Relaxed structures from a DFT study of the reaction N-H* + AlMe3 → N-AlMe2* + CH4 (first ligand exchange) on Si(100)-(2×1), with one NH2 and one H on each dimer, and every NH2 on the same side of the row

They can include metastable forms, forms that only their symmetry keeps from distorting, and reference structures, such as a clean host or a free molecule. Many lattices were held, and may come from another functional. Learned potentials proposed many of the starting structures, and made any amorphous part.

A slab (1 Al, 3 C, 37 H, 4 N and 56 Si atoms), relaxed in r2SCAN+rVV10 with the first 32 atoms held:
101
Lattice="10.8715 0 0 0 10.8715 0 0 0 30" pbc="T T F"
H 0.806 0.806 6.006
H 6.239 0.804 6
H 1.912 1.912 6.006
H 7.35 1.914 6
H 3.524 3.524 6.006
H 8.957 3.522 6
H 4.63 4.63 6.006
H 10.068 4.632 6
H 0.804 6.239 6
H 6.242 6.242 6.006
H 7.348 7.348 6.006
H 1.914 7.35 6
H 3.522 8.957 6
H 8.959 8.959 6.006
H 4.632 10.068 6
H 10.066 10.066 6.006
Si 0 0 6.928
Si 5.436 0 6.928
Si 2.718 2.718 6.928
Si 8.154 2.718 6.928
Si 0 5.436 6.928
Si 5.436 5.436 6.928
Si 2.718 8.154 6.928
Si 8.154 8.154 6.928
Si 4.077 1.359 8.287
Si 9.513 1.359 8.287
Si 1.359 4.077 8.287
Si 6.795 4.077 8.287
Si 4.077 6.795 8.287
Si 9.513 6.795 8.287
Si 1.359 9.513 8.287
Si 6.795 9.513 8.287
Si 8.133 0.024 9.645
Si 5.468 2.697 9.638
Si 10.847 2.739 9.643
Si 8.171 5.409 9.641
Si 2.695 5.464 9.642
Si 0.023 8.142 9.642
Si 5.409 8.176 9.644
Si 2.735 10.844 9.642
Si 1.348 1.347 10.918
Si 4.094 4.088 10.904
Si 6.788 6.788 10.915
Si 9.521 9.525 10.927
Si 6.797 1.361 11.083
Si 9.504 4.069 11.078
Si 1.363 6.812 11.077
Si 4.067 9.508 11.084
Si 2.751 2.697 12.184
Si 8.17 8.134 12.209
Si 10.861 0.014 12.277
Si 5.43 5.441 12.253
Si 0 5.442 12.445
Si 8.156 2.709 12.497
Si 2.714 8.159 12.506
Si 5.435 10.865 12.466
Si 1.459 3.999 13.618
Si 4.001 1.423 13.711
Si 6.725 4.151 13.73
Si 9.442 6.855 13.711
Si 6.872 9.415 13.669
Si 9.555 1.275 13.795
Si 4.14 6.719 13.763
Si 1.276 9.596 13.763
Si 0.526 2.262 14.891
Si 4.929 3.211 14.926
Si 3.198 4.887 14.945
Si 7.64 5.953 14.93
Si 2.214 0.531 14.964
Si 5.93 7.686 14.958
Si 10.349 8.64 14.951
Si 8.598 10.309 14.991
H 5.277 2.839 16.333
H 10.317 3.748 16.322
H 8.036 5.58 16.325
H 10.716 8.22 16.338
H 2.615 0.202 16.361
N 0.169 3.045 16.493
N 5.48 8.313 16.503
N 2.637 5.081 16.596
N 7.96 10.502 16.596
H 7.162 0.254 16.667
H 1.003 3.596 16.749
H 2.061 5.888 16.811
H 8.062 2.532 16.921
H 6.194 8.854 16.983
H 10.814 10.69 17.065
H 4.961 7.739 17.153
H 3.308 4.946 17.342
H 8.627 10.77 17.313
C 8.409 2.624 17.962
C 10.861 0.258 18.072
Al 10.338 2.173 18.188
H 8.218 3.665 18.258
H 1.029 0.129 18.399
H 7.729 2.012 18.568
H 10.264 10.474 18.722
H 1.547 3.089 19.426
C 0.462 3.222 19.538
H 0.263 4.301 19.467
H 0.225 2.936 20.57

A slab (1 Al, 3 C, 37 H, 4 N and 56 Si atoms), relaxed in r2SCAN+rVV10 with the first 32 atoms held:
101
Lattice="10.8715 0 0 0 10.8715 0 0 0 30" pbc="T T F"
H 0.806 0.806 6.006
H 6.239 0.804 6
H 1.912 1.912 6.006
H 7.35 1.914 6
H 3.524 3.524 6.006
H 8.957 3.522 6
H 4.63 4.63 6.006
H 10.068 4.632 6
H 0.804 6.239 6
H 6.242 6.242 6.006
H 7.348 7.348 6.006
H 1.914 7.35 6
H 3.522 8.957 6
H 8.959 8.959 6.006
H 4.632 10.068 6
H 10.066 10.066 6.006
Si 0 0 6.928
Si 5.436 0 6.928
Si 2.718 2.718 6.928
Si 8.154 2.718 6.928
Si 0 5.436 6.928
Si 5.436 5.436 6.928
Si 2.718 8.154 6.928
Si 8.154 8.154 6.928
Si 4.077 1.359 8.287
Si 9.513 1.359 8.287
Si 1.359 4.077 8.287
Si 6.795 4.077 8.287
Si 4.077 6.795 8.287
Si 9.513 6.795 8.287
Si 1.359 9.513 8.287
Si 6.795 9.513 8.287
Si 8.133 0.024 9.643
Si 5.464 2.697 9.64
Si 10.847 2.739 9.645
Si 8.177 5.407 9.64
Si 2.696 5.459 9.641
Si 0.024 8.137 9.643
Si 5.411 8.177 9.643
Si 2.735 10.849 9.643
Si 1.352 1.355 10.924
Si 4.085 4.081 10.912
Si 6.794 6.788 10.91
Si 9.522 9.524 10.923
Si 6.801 1.364 11.08
Si 9.506 4.069 11.084
Si 1.36 6.798 11.076
Si 4.069 9.513 11.079
Si 2.735 2.709 12.216
Si 5.44 5.435 12.24
Si 8.17 8.137 12.211
Si 10.865 0.012 12.268
Si 5.44 0 12.463
Si 8.162 2.703 12.5
Si 0.006 5.429 12.465
Si 2.716 8.15 12.483
Si 4.003 1.42 13.716
Si 1.446 3.994 13.685
Si 6.724 4.146 13.728
Si 4.151 6.723 13.73
Si 9.439 6.85 13.711
Si 6.874 9.424 13.672
Si 1.285 9.578 13.737
Si 9.589 1.29 13.789
Si 2.208 0.508 14.933
Si 4.915 3.225 14.925
Si 7.634 5.952 14.926
Si 5.93 7.686 14.942
Si 10.352 8.643 14.933
Si 0.53 2.254 14.987
Si 3.207 4.932 14.953
Si 8.619 10.331 14.961
H 2.605 0.155 16.333
H 5.268 2.857 16.336
H 8.016 5.587 16.328
H 10.719 8.24 16.329
N 5.474 8.296 16.5
N 0.264 2.845 16.595
H 0.483 3.838 16.65
N 2.738 5.297 16.598
N 8.005 10.556 16.586
H 7.23 0.335 16.666
H 2.353 6.21 16.799
H 6.183 8.852 16.969
H 5.018 7.671 17.152
H 8.686 10.771 17.305
H 3.34 4.995 17.351
H 0.029 10.479 17.374
H 8.348 2.75 17.477
Al 0.136 2.072 18.202
C 0.092 0.126 18.336
H 6.796 2.442 18.28
C 7.852 2.659 18.446
H 1.033 10.665 18.795
H 8.287 1.848 19.035
H 7.953 3.596 18.992
H 10.168 10.612 18.984
H 10.84 4.261 19.54
C 0.235 3.224 19.769
H 1.251 3.241 20.182
H 10.451 2.885 20.578

A slab (1 Al, 3 C, 37 H, 4 N and 56 Si atoms), relaxed in r2SCAN+rVV10 with the first 32 atoms held:
101
Lattice="10.8715 0 0 0 10.8715 0 0 0 30" pbc="T T F"
H 0.806 0.806 6.005
H 6.239 0.804 6
H 1.912 1.912 6.005
H 7.35 1.914 6
H 3.524 3.524 6.005
H 8.957 3.522 6
H 4.63 4.63 6.005
H 10.068 4.632 6
H 0.804 6.239 6
H 6.242 6.242 6.005
H 7.348 7.348 6.005
H 1.914 7.35 6
H 3.522 8.957 6
H 8.959 8.959 6.005
H 4.632 10.068 6
H 10.066 10.066 6.005
Si 0 0 6.928
Si 5.436 0 6.928
Si 2.718 2.718 6.928
Si 8.154 2.718 6.928
Si 0 5.436 6.928
Si 5.436 5.436 6.928
Si 2.718 8.154 6.928
Si 8.154 8.154 6.928
Si 4.077 1.359 8.287
Si 9.513 1.359 8.287
Si 1.359 4.077 8.287
Si 6.795 4.077 8.287
Si 4.077 6.795 8.287
Si 9.513 6.795 8.287
Si 1.359 9.513 8.287
Si 6.795 9.513 8.287
Si 8.126 0.022 9.641
Si 5.446 2.697 9.644
Si 10.852 2.743 9.642
Si 8.182 5.417 9.64
Si 2.693 5.457 9.646
Si 0.023 8.12 9.638
Si 5.413 8.179 9.642
Si 2.744 10.855 9.642
Si 1.37 1.372 10.919
Si 4.063 4.072 10.931
Si 6.801 6.799 10.912
Si 9.503 9.494 10.9
Si 6.78 1.356 11.075
Si 9.524 4.087 11.078
Si 1.356 6.789 11.087
Si 4.076 9.517 11.081
Si 5.449 5.43 12.214
Si 8.152 8.153 12.246
Si 0.017 10.84 12.183
Si 2.699 2.732 12.282
Si 8.151 2.721 12.442
Si 0.01 5.429 12.507
Si 2.724 8.148 12.471
Si 5.43 10.87 12.493
Si 9.592 1.262 13.622
Si 6.733 4.148 13.703
Si 4.181 6.728 13.689
Si 9.437 6.865 13.735
Si 6.875 9.448 13.744
Si 1.286 9.582 13.706
Si 3.997 1.434 13.751
Si 1.446 4.035 13.815
Si 0.459 2.185 14.905
Si 4.957 3.227 14.941
Si 7.636 5.94 14.937
Si 10.371 8.664 14.932
Si 8.694 10.393 14.939
Si 2.189 0.495 14.952
Si 3.301 4.984 14.999
Si 5.94 7.665 14.971
H 2.53 0.083 16.345
H 5.383 2.858 16.326
H 8.006 5.543 16.331
H 10.747 8.319 16.338
H 9.814 3.188 16.363
N 10.559 2.503 16.522
N 8.483 0.088 16.586
N 3.157 5.589 16.617
N 5.589 8.127 16.602
H 7.731 0.752 16.742
H 2.585 6.42 16.72
H 10.053 1.644 16.789
H 0.268 5.496 16.81
H 5.222 9.054 16.77
H 2.911 2.709 17.076
H 5.088 7.447 17.165
H 2.864 4.919 17.322
H 8.417 10.239 17.298
C 0.142 5.192 17.86
C 2.46 2.683 18.078
H 9.966 5.399 18.118
Al 0.563 3.272 18.185
H 2.538 1.64 18.41
H 0.739 5.891 18.459
H 3.134 3.251 18.734
H 9.3 2.589 19.515
H 10.51 1.309 19.616
C 10.378 2.399 19.606
H 10.663 2.75 20.605

A slab (1 Al, 3 C, 37 H, 4 N and 56 Si atoms), relaxed in r2SCAN+rVV10 with the first 32 atoms held:
101
Lattice="10.8715 0 0 0 10.8715 0 0 0 30" pbc="T T F"
H 0.806 0.806 6.005
H 6.239 0.804 6
H 1.912 1.912 6.005
H 7.35 1.914 6
H 3.524 3.524 6.005
H 8.957 3.522 6
H 4.63 4.63 6.005
H 10.068 4.632 6
H 0.804 6.239 6
H 6.242 6.242 6.005
H 7.348 7.348 6.005
H 1.914 7.35 6
H 3.522 8.957 6
H 8.959 8.959 6.005
H 4.632 10.068 6
H 10.066 10.066 6.005
Si 0 0 6.928
Si 5.436 0 6.928
Si 2.718 2.718 6.928
Si 8.154 2.718 6.928
Si 0 5.436 6.928
Si 5.436 5.436 6.928
Si 2.718 8.154 6.928
Si 8.154 8.154 6.928
Si 4.077 1.359 8.287
Si 9.513 1.359 8.287
Si 1.359 4.077 8.287
Si 6.795 4.077 8.287
Si 4.077 6.795 8.287
Si 9.513 6.795 8.287
Si 1.359 9.513 8.287
Si 6.795 9.513 8.287
Si 8.134 0.025 9.642
Si 5.463 2.7 9.639
Si 10.847 2.738 9.646
Si 8.177 5.403 9.638
Si 2.695 5.461 9.642
Si 0.028 8.137 9.642
Si 5.408 8.177 9.642
Si 2.729 10.849 9.644
Si 1.347 1.354 10.931
Si 4.085 4.084 10.912
Si 6.787 6.779 10.901
Si 9.526 9.526 10.92
Si 6.802 1.367 11.076
Si 9.51 4.072 11.086
Si 1.363 6.802 11.08
Si 4.061 9.509 11.079
Si 2.74 2.707 12.211
Si 5.43 5.444 12.248
Si 8.176 8.121 12.184
Si 10.858 0.011 12.283
Si 5.433 0.004 12.447
Si 8.157 2.714 12.502
Si 0.009 5.434 12.467
Si 2.714 8.151 12.5
Si 6.875 9.413 13.619
Si 4.006 1.42 13.713
Si 1.454 3.996 13.676
Si 6.718 4.155 13.73
Si 9.444 6.863 13.709
Si 9.587 1.311 13.804
Si 4.15 6.725 13.76
Si 1.283 9.59 13.757
Si 2.215 0.524 14.949
Si 4.928 3.215 14.933
Si 7.659 5.943 14.935
Si 5.981 7.672 14.937
Si 8.608 10.336 14.91
Si 0.523 2.285 14.992
Si 3.208 4.907 14.964
Si 10.344 8.65 14.954
H 2.652 0.148 16.328
H 5.3 2.835 16.333
H 8.023 5.596 16.342
H 10.682 8.237 16.347
H 7.159 0.551 16.381
N 0.132 2.999 16.503
N 7.833 10.666 16.52
N 2.682 5.154 16.61
N 5.781 8.247 16.584
H 7.25 9.841 16.74
H 2 5.885 16.778
H 4.963 8.814 16.784
H 0.851 3.59 16.909
H 0.162 0.062 17.026
H 10.513 2.47 17.214
H 8.273 2.776 17.255
H 3.391 5.186 17.332
H 5.901 7.574 17.331
C 10.65 10.824 18.05
C 8.185 2.286 18.236
Al 8.72 0.368 18.263
H 10.864 9.79 18.345
H 7.129 2.372 18.529
H 0.417 0.591 18.674
H 8.742 2.919 18.938
H 7.934 9.032 19.38
C 7.743 10.1 19.55
H 6.655 10.242 19.502
H 8.031 10.3 20.589

A slab (1 Al, 3 C, 37 H, 4 N and 56 Si atoms), relaxed in r2SCAN+rVV10 with the first 32 atoms held:
101
Lattice="10.8715 0 0 0 10.8715 0 0 0 30" pbc="T T F"
H 0.806 0.806 6.005
H 6.239 0.804 6
H 1.912 1.912 6.005
H 7.35 1.914 6
H 3.524 3.524 6.005
H 8.957 3.522 6
H 4.63 4.63 6.005
H 10.068 4.632 6
H 0.804 6.239 6
H 6.242 6.242 6.005
H 7.348 7.348 6.005
H 1.914 7.35 6
H 3.522 8.957 6
H 8.959 8.959 6.005
H 4.632 10.068 6
H 10.066 10.066 6.005
Si 0 0 6.928
Si 5.436 0 6.928
Si 2.718 2.718 6.928
Si 8.154 2.718 6.928
Si 0 5.436 6.928
Si 5.436 5.436 6.928
Si 2.718 8.154 6.928
Si 8.154 8.154 6.928
Si 4.077 1.359 8.287
Si 9.513 1.359 8.287
Si 1.359 4.077 8.287
Si 6.795 4.077 8.287
Si 4.077 6.795 8.287
Si 9.513 6.795 8.287
Si 1.359 9.513 8.287
Si 6.795 9.513 8.287
Si 8.129 0.023 9.64
Si 5.45 2.696 9.645
Si 10.851 2.743 9.642
Si 8.179 5.419 9.642
Si 2.694 5.457 9.644
Si 0.023 8.121 9.64
Si 5.412 8.179 9.642
Si 2.747 10.851 9.641
Si 1.372 1.367 10.913
Si 4.067 4.075 10.928
Si 6.796 6.801 10.916
Si 9.506 9.5 10.905
Si 6.789 1.357 11.077
Si 9.521 4.087 11.077
Si 1.357 6.786 11.086
Si 4.078 9.514 11.084
Si 5.445 5.431 12.222
Si 8.149 8.16 12.245
Si 0.023 10.844 12.191
Si 2.706 2.725 12.266
Si 8.159 2.723 12.453
Si 0.007 5.427 12.504
Si 2.724 8.141 12.473
Si 5.439 10.869 12.489
Si 9.603 1.265 13.637
Si 4.008 1.435 13.734
Si 6.734 4.15 13.708
Si 4.172 6.722 13.705
Si 9.434 6.872 13.726
Si 1.29 9.575 13.709
Si 1.443 4.014 13.796
Si 6.875 9.449 13.753
Si 2.222 0.479 14.939
Si 0.486 2.163 14.927
Si 4.956 3.227 14.94
Si 7.639 5.944 14.935
Si 10.365 8.667 14.936
Si 3.274 4.966 14.998
Si 5.936 7.663 14.979
Si 8.686 10.41 14.95
H 2.605 0.073 16.32
H 5.384 2.85 16.32
H 8.026 5.551 16.327
H 10.742 8.277 16.329
N 8.41 0.171 16.561
N 10.698 2.472 16.594
N 3.047 5.522 16.625
N 5.576 8.122 16.608
H 7.502 0.587 16.733
H 9.844 1.898 16.687
H 10.399 3.441 16.697
H 2.464 6.335 16.774
H 5.201 9.046 16.777
H 2.99 2.669 17.051
H 5.087 7.441 17.178
H 2.881 4.83 17.346
H 8.649 10.439 17.34
H 0.34 10.417 17.454
C 2.71 2.44 18.088
Al 0.793 1.973 18.337
C 0.415 0.027 18.438
H 3.356 1.601 18.379
H 3.028 3.289 18.708
H 1.209 10.361 18.974
H 10.353 10.681 18.973
H 10.812 4.205 19.391
H 9.595 2.946 19.591
C 10.677 3.133 19.593
H 0.136 2.979 20.628

A slab (1 Al, 3 C, 37 H, 4 N and 56 Si atoms), relaxed in r2SCAN+rVV10 with the first 32 atoms held:
101
Lattice="10.8715 0 0 0 10.8715 0 0 0 30" pbc="T T F"
H 0.806 0.806 6.006
H 6.239 0.804 6
H 1.912 1.912 6.006
H 7.35 1.914 6
H 3.524 3.524 6.006
H 8.957 3.522 6
H 4.63 4.63 6.006
H 10.068 4.632 6
H 0.804 6.239 6
H 6.242 6.242 6.006
H 7.348 7.348 6.006
H 1.914 7.35 6
H 3.522 8.957 6
H 8.959 8.959 6.006
H 4.632 10.068 6
H 10.066 10.066 6.006
Si 0 0 6.928
Si 5.436 0 6.928
Si 2.718 2.718 6.928
Si 8.154 2.718 6.928
Si 0 5.436 6.928
Si 5.436 5.436 6.928
Si 2.718 8.154 6.928
Si 8.154 8.154 6.928
Si 4.077 1.359 8.287
Si 9.513 1.359 8.287
Si 1.359 4.077 8.287
Si 6.795 4.077 8.287
Si 4.077 6.795 8.287
Si 9.513 6.795 8.287
Si 1.359 9.513 8.287
Si 6.795 9.513 8.287
Si 8.126 0.023 9.642
Si 5.448 2.695 9.643
Si 10.852 2.743 9.642
Si 8.182 5.418 9.64
Si 2.694 5.457 9.645
Si 0.022 8.122 9.638
Si 5.414 8.18 9.644
Si 2.746 10.855 9.643
Si 1.372 1.371 10.918
Si 4.064 4.069 10.927
Si 6.804 6.802 10.914
Si 9.503 9.497 10.905
Si 6.779 1.355 11.078
Si 9.523 4.086 11.077
Si 1.358 6.793 11.083
Si 4.082 9.521 11.083
Si 5.455 5.423 12.208
Si 0.021 10.841 12.186
Si 2.703 2.73 12.278
Si 8.151 8.159 12.254
Si 8.151 2.719 12.444
Si 5.432 0.002 12.505
Si 0.011 5.434 12.498
Si 2.724 8.155 12.468
Si 9.594 1.263 13.623
Si 6.736 4.149 13.707
Si 4.175 6.719 13.671
Si 9.441 6.864 13.732
Si 1.293 9.589 13.713
Si 3.995 1.439 13.759
Si 1.445 4.037 13.799
Si 6.872 9.449 13.763
Si 0.46 2.196 14.9
Si 4.954 3.236 14.945
Si 7.637 5.948 14.929
Si 10.379 8.66 14.93
Si 8.704 10.392 14.946
Si 2.189 0.504 14.966
Si 3.29 4.987 14.991
Si 5.905 7.659 14.959
H 5.372 2.87 16.333
H 9.826 3.254 16.328
H 8.008 5.548 16.323
H 10.75 8.317 16.339
H 2.521 0.101 16.362
N 10.553 2.554 16.507
N 5.28 8.109 16.505
N 8.51 0.078 16.599
N 3.12 5.611 16.604
H 2.486 6.399 16.693
H 7.708 0.663 16.809
H 10.023 1.71 16.776
H 0.24 5.558 16.849
H 4.741 7.392 16.983
H 2.916 2.741 17.137
H 5.862 8.617 17.156
H 2.868 4.932 17.317
H 8.622 10.267 17.339
C 0.13 5.24 17.897
C 2.439 2.723 18.127
Al 0.541 3.312 18.188
H 9.96 5.453 18.174
H 2.511 1.682 18.469
H 0.744 5.926 18.495
H 3.093 3.3 18.795
H 10.414 1.33 19.541
H 9.249 2.653 19.476
C 10.318 2.423 19.572
H 10.603 2.723 20.588

A slab (1 Al, 2 C, 33 H, 4 N and 56 Si atoms), relaxed in r2SCAN+rVV10 with the first 32 atoms held:
96
Lattice="10.8715 0 0 0 10.8715 0 0 0 30" pbc="T T F"
H 0.806 0.806 6.005
H 6.239 0.804 6
H 1.912 1.912 6.005
H 7.35 1.914 6
H 3.524 3.524 6.005
H 8.957 3.522 6
H 4.63 4.63 6.005
H 10.068 4.632 6
H 0.804 6.239 6
H 6.242 6.242 6.005
H 7.348 7.348 6.005
H 1.914 7.35 6
H 3.522 8.957 6
H 8.959 8.959 6.005
H 4.632 10.068 6
H 10.066 10.066 6.005
Si 0 0 6.928
Si 5.436 0 6.928
Si 2.718 2.718 6.928
Si 8.154 2.718 6.928
Si 0 5.436 6.928
Si 5.436 5.436 6.928
Si 2.718 8.154 6.928
Si 8.154 8.154 6.928
Si 4.077 1.359 8.287
Si 9.513 1.359 8.287
Si 1.359 4.077 8.287
Si 6.795 4.077 8.287
Si 4.077 6.795 8.287
Si 9.513 6.795 8.287
Si 1.359 9.513 8.287
Si 6.795 9.513 8.287
Si 8.13 0.023 9.64
Si 5.447 2.7 9.645
Si 10.849 2.742 9.642
Si 8.177 5.419 9.643
Si 2.695 5.458 9.645
Si 0.027 8.119 9.637
Si 5.412 8.178 9.642
Si 2.747 10.85 9.64
Si 1.372 1.365 10.909
Si 4.065 4.077 10.934
Si 6.79 6.798 10.921
Si 9.512 9.498 10.898
Si 6.789 1.363 11.072
Si 9.517 4.087 11.079
Si 1.36 6.789 11.088
Si 4.077 9.51 11.084
Si 5.441 5.432 12.24
Si 8.153 8.16 12.235
Si 0.03 10.836 12.187
Si 2.697 2.727 12.262
Si 5.435 0.006 12.478
Si 8.155 2.721 12.456
Si 0.012 5.425 12.499
Si 2.727 8.142 12.485
Si 9.641 1.292 13.618
Si 3.992 1.428 13.723
Si 6.731 4.145 13.726
Si 4.173 6.727 13.735
Si 9.435 6.87 13.716
Si 6.874 9.456 13.735
Si 1.302 9.587 13.722
Si 1.423 3.998 13.793
Si 2.197 0.519 14.946
Si 4.932 3.216 14.932
Si 7.651 5.941 14.943
Si 10.371 8.66 14.927
Si 8.714 10.416 14.873
Si 0.44 2.205 15.013
Si 3.25 4.951 14.986
Si 5.964 7.67 14.982
H 2.625 0.113 16.32
H 5.317 2.831 16.329
H 8.036 5.566 16.339
H 10.71 8.272 16.328
N 8.375 0.209 16.547
H 7.594 0.866 16.484
N 10.649 2.459 16.568
N 3.019 5.454 16.636
N 5.683 8.181 16.626
H 5.066 8.976 16.745
H 10.463 3.429 16.8
H 2.499 6.307 16.796
H 8.041 10.333 17.159
H 2.728 4.753 17.307
H 5.395 7.452 17.271
H 0.665 10.149 17.516
Al 9.796 1.23 17.671
C 0.067 10.629 18.298
H 7.916 2.844 18.454
H 10.371 9.831 18.796
C 8.612 2.15 18.945
H 0.782 0.139 19.037
H 8.002 1.455 19.534
H 9.179 2.746 19.67

A slab (1 Al, 2 C, 33 H, 4 N and 56 Si atoms), relaxed in r2SCAN+rVV10 with the first 32 atoms held:
96
Lattice="10.8715 0 0 0 10.8715 0 0 0 30" pbc="T T F"
H 0.806 0.806 6.005
H 6.239 0.804 6
H 1.912 1.912 6.005
H 7.35 1.914 6
H 3.524 3.524 6.005
H 8.957 3.522 6
H 4.63 4.63 6.005
H 10.068 4.632 6
H 0.804 6.239 6
H 6.242 6.242 6.005
H 7.348 7.348 6.005
H 1.914 7.35 6
H 3.522 8.957 6
H 8.959 8.959 6.005
H 4.632 10.068 6
H 10.066 10.066 6.005
Si 0 0 6.928
Si 5.436 0 6.928
Si 2.718 2.718 6.928
Si 8.154 2.718 6.928
Si 0 5.436 6.928
Si 5.436 5.436 6.928
Si 2.718 8.154 6.928
Si 8.154 8.154 6.928
Si 4.077 1.359 8.287
Si 9.513 1.359 8.287
Si 1.359 4.077 8.287
Si 6.795 4.077 8.287
Si 4.077 6.795 8.287
Si 9.513 6.795 8.287
Si 1.359 9.513 8.287
Si 6.795 9.513 8.287
Si 8.13 0.023 9.64
Si 5.447 2.701 9.645
Si 10.849 2.742 9.642
Si 8.177 5.418 9.643
Si 2.695 5.458 9.646
Si 0.027 8.118 9.637
Si 5.412 8.177 9.642
Si 2.747 10.85 9.64
Si 1.372 1.365 10.909
Si 4.064 4.077 10.935
Si 6.79 6.797 10.92
Si 9.512 9.498 10.897
Si 6.788 1.363 11.072
Si 9.517 4.087 11.079
Si 1.36 6.788 11.089
Si 4.076 9.509 11.083
Si 5.44 5.432 12.241
Si 8.153 8.158 12.233
Si 0.03 10.836 12.186
Si 2.695 2.727 12.264
Si 5.433 0.005 12.477
Si 8.154 2.72 12.456
Si 0.012 5.424 12.5
Si 2.727 8.141 12.485
Si 9.64 1.291 13.617
Si 3.992 1.427 13.724
Si 6.731 4.145 13.726
Si 4.171 6.726 13.737
Si 9.435 6.869 13.715
Si 6.871 9.453 13.729
Si 1.301 9.587 13.721
Si 1.421 3.997 13.796
Si 2.196 0.518 14.946
Si 4.934 3.215 14.932
Si 7.65 5.942 14.942
Si 10.369 8.66 14.926
Si 8.71 10.413 14.867
Si 0.436 2.203 15.015
Si 3.251 4.948 14.989
Si 5.964 7.669 14.981
H 2.622 0.111 16.32
H 5.319 2.831 16.329
H 8.035 5.568 16.339
H 10.707 8.274 16.328
N 8.363 0.206 16.536
H 7.584 0.865 16.47
N 10.641 2.453 16.569
N 3.026 5.445 16.641
N 5.688 8.185 16.624
H 5.067 8.978 16.743
H 10.463 3.424 16.808
H 2.479 6.282 16.807
H 8.024 10.331 17.148
H 2.766 4.736 17.315
H 5.406 7.458 17.272
H 0.669 10.161 17.517
Al 9.78 1.223 17.665
C 0.048 10.62 18.293
H 7.896 2.838 18.429
H 10.347 9.809 18.762
C 8.579 2.136 18.927
H 0.742 0.122 19.057
H 7.953 1.436 19.496
H 9.129 2.722 19.674

A slab (1 Al, 2 C, 33 H, 4 N and 56 Si atoms), relaxed in r2SCAN+rVV10 with the first 32 atoms held:
96
Lattice="10.8715 0 0 0 10.8715 0 0 0 30" pbc="T T F"
H 0.806 0.806 6.005
H 6.239 0.804 6
H 1.912 1.912 6.005
H 7.35 1.914 6
H 3.524 3.524 6.005
H 8.957 3.522 6
H 4.63 4.63 6.005
H 10.068 4.632 6
H 0.804 6.239 6
H 6.242 6.242 6.005
H 7.348 7.348 6.005
H 1.914 7.35 6
H 3.522 8.957 6
H 8.959 8.959 6.005
H 4.632 10.068 6
H 10.066 10.066 6.005
Si 0 0 6.928
Si 5.436 0 6.928
Si 2.718 2.718 6.928
Si 8.154 2.718 6.928
Si 0 5.436 6.928
Si 5.436 5.436 6.928
Si 2.718 8.154 6.928
Si 8.154 8.154 6.928
Si 4.077 1.359 8.287
Si 9.513 1.359 8.287
Si 1.359 4.077 8.287
Si 6.795 4.077 8.287
Si 4.077 6.795 8.287
Si 9.513 6.795 8.287
Si 1.359 9.513 8.287
Si 6.795 9.513 8.287
Si 8.13 0.023 9.64
Si 5.447 2.701 9.645
Si 10.849 2.743 9.642
Si 8.176 5.419 9.643
Si 2.695 5.458 9.646
Si 0.027 8.118 9.637
Si 5.412 8.177 9.642
Si 2.747 10.85 9.639
Si 1.372 1.366 10.908
Si 4.064 4.077 10.935
Si 6.79 6.797 10.921
Si 9.512 9.498 10.897
Si 6.788 1.363 11.072
Si 9.517 4.088 11.079
Si 1.36 6.788 11.089
Si 4.075 9.509 11.083
Si 5.44 5.433 12.242
Si 8.154 8.158 12.234
Si 0.03 10.837 12.185
Si 2.695 2.728 12.262
Si 5.433 0.005 12.476
Si 8.154 2.721 12.455
Si 0.011 5.425 12.501
Si 2.727 8.141 12.486
Si 9.64 1.292 13.616
Si 3.992 1.428 13.722
Si 6.732 4.145 13.726
Si 4.171 6.727 13.739
Si 9.436 6.871 13.719
Si 6.871 9.453 13.729
Si 1.301 9.587 13.721
Si 1.421 3.997 13.795
Si 2.196 0.519 14.945
Si 4.934 3.214 14.932
Si 7.651 5.942 14.943
Si 10.37 8.664 14.929
Si 8.709 10.416 14.866
Si 0.437 2.204 15.014
Si 3.25 4.947 14.989
Si 5.965 7.67 14.982
H 2.625 0.11 16.318
H 5.319 2.83 16.329
H 8.035 5.568 16.341
H 10.711 8.282 16.332
N 8.355 0.214 16.532
H 7.574 0.871 16.459
N 10.643 2.456 16.569
N 3.022 5.44 16.642
N 5.693 8.185 16.626
H 5.07 8.977 16.747
H 10.462 3.427 16.802
H 2.48 6.279 16.809
H 8.015 10.341 17.144
H 2.754 4.729 17.312
H 5.416 7.457 17.276
H 0.707 10.225 17.582
Al 9.763 1.238 17.665
C 0.013 10.634 18.324
H 7.876 2.87 18.395
H 10.299 9.788 18.709
C 8.558 2.177 18.905
H 0.631 0.117 19.159
H 7.931 1.489 19.487
H 9.11 2.776 19.64
